Relaxed structures: I4/mmm Ba2ZrO4(001) on F-43m NbRuSb(100)

2 cells of Ba2ZrO4(001) on 2 of NbRuSb(100), with [110] along [001]; the film is strained by +4.0% and +4.0% in the plane and −2.2% along its normal. The learned potential PET-MAD placed the film on the substrate, for up to three pairs of terminations. DFT then relaxed up to 6 Å on each side of the interface, with the rest of the substrate held and the rest of the film rigid, and the same atoms of each slab alone.

The interface (12 Ba, 16 Nb, 24 O, 16 Ru, 16 Sb and 6 Zr atoms), relaxed in r2SCAN+rVV10:
90
Lattice="4.3486 4.3486 0 -4.3486 4.3486 0 0 0 57.6" pbc="T T F"
Ru 2.177 4.357 7.218
Sb -4.099 4.355 8.246
Sb -0.246 4.354 8.245
Nb 2.177 2.331 8.533
Nb 2.175 6.369 8.535
Ru 0.002 2.178 9.957
Ru 0.001 6.526 9.957
Sb 2.177 2.184 11.509
Nb -4.333 4.349 11.457
Nb -0.014 4.35 11.458
Sb 2.178 6.516 11.509
Ru -2.174 4.349 13.009
Ru 2.174 4.349 13.009
Sb 0 0 14.546
Nb -2.174 2.174 14.546
Nb 2.174 2.174 14.546
Sb 0 4.349 14.546
Ru 0 2.174 16.084
Ru 0 6.523 16.084
Nb 0 0 17.621
Sb -2.174 2.174 17.621
Sb 2.174 2.174 17.621
Nb 0 4.349 17.621
Ru -2.174 4.349 19.159
Ru 2.174 4.349 19.159
Sb 0 0 20.696
Nb -2.174 2.174 20.696
Nb 2.174 2.174 20.696
Sb 0 4.349 20.696
Ru 0 2.174 22.234
Ru 0 6.523 22.234
Nb 0 0 23.771
Sb -2.174 2.174 23.771
Sb 2.174 2.174 23.771
Nb 0 4.349 23.771
Ru -2.174 4.349 25.309
Ru 2.174 4.349 25.309
Sb 0.005 4.341 26.81
Sb -0.004 8.69 26.813
Nb -2.172 6.52 26.874
Nb 2.177 6.517 26.873
Ru 0.006 2.176 28.362
Ru 0.006 6.503 28.361
Nb -4.162 4.337 29.789
Nb -0.152 4.338 29.808
Sb 2.188 2.391 30.049
Sb 2.187 6.271 30.042
Ru -2.203 4.328 31.23
O -2.198 4.247 33.223
Ba -0.065 2.235 33.322
O 1.511 4.318 33.34
Ba -0.055 6.41 33.325
O 4.143 4.305 35.111
O 1.995 2.108 35.242
Zr -2.316 4.311 35.341
Zr 2.033 4.32 35.272
O 1.99 6.481 35.318
O -0.252 4.307 35.492
Ba -0.121 2.104 37.183
Ba -0.183 6.548 37.182
O 2.047 4.203 37.368
O -2.616 4.332 37.363
O -0.193 2.133 39.755
O -0.193 6.481 39.755
Ba -2.367 4.305 39.929
Ba 1.981 4.305 39.929
Zr -0.193 2.132 41.84
O 1.982 2.127 41.84
O -0.194 4.307 41.838
O 4.155 4.307 41.838
Zr -0.193 6.481 41.84
O 1.981 6.476 41.84
Ba -2.367 4.305 43.75
Ba 1.982 4.305 43.75
O -0.193 2.133 43.924
O -0.193 6.481 43.924
O -2.506 4.304 46.302
O 1.842 4.304 46.302
Ba -0.134 2.135 46.478
Ba -0.134 6.484 46.478
O 1.973 2.128 48.409
Zr -2.305 4.309 48.403
O -0.246 4.297 48.384
Zr 2.044 4.309 48.403
O 4.103 4.297 48.384
O 1.973 6.477 48.409
Ba 0.059 2.143 50.302
Ba 0.059 6.492 50.302
O -2.65 4.296 50.419
O 1.699 4.296 50.419

The strained slab of I4/mmm Ba2ZrO4(001) alone (12 Ba, 24 O and 6 Zr atoms), relaxed in r2SCAN+rVV10:
42
Lattice="4.3486 4.3486 0 -4.3486 4.3486 0 0 0 30.24" pbc="T T F"
O 1.998 3.885 6.551
O -2.349 4.68 6.55
Ba 0.025 2.111 6.677
Ba -0.377 6.458 6.678
O 1.999 6.457 8.335
O -0.175 4.284 8.541
Zr 1.998 4.3 8.55
O 4.173 4.282 8.542
Zr -2.351 4.27 8.55
O 1.998 2.108 8.785
Ba -0.25 2.111 10.475
Ba -0.104 6.457 10.475
O -2.346 4.059 10.638
O 1.999 4.507 10.638
O -0.173 2.109 13.031
O -0.173 6.458 13.031
Ba -2.347 4.282 13.205
Ba 2.001 4.282 13.205
Zr -0.173 2.109 15.116
O 2.002 2.104 15.116
O -0.174 4.283 15.114
O 4.175 4.283 15.114
Zr -0.173 6.458 15.116
O 2.002 6.453 15.116
Ba -2.347 4.282 17.026
Ba 2.002 4.282 17.026
O -0.173 2.109 17.201
O -0.173 6.458 17.201
O -2.486 4.28 19.579
O 1.862 4.28 19.579
Ba -0.114 2.112 19.755
Ba -0.114 6.46 19.755
O 1.993 2.105 21.686
Zr -2.285 4.286 21.679
O -0.226 4.274 21.66
Zr 2.064 4.286 21.679
O 4.123 4.274 21.66
O 1.993 6.454 21.686
Ba 0.079 2.12 23.578
Ba 0.079 6.469 23.578
O -2.63 4.273 23.695
O 1.719 4.273 23.695
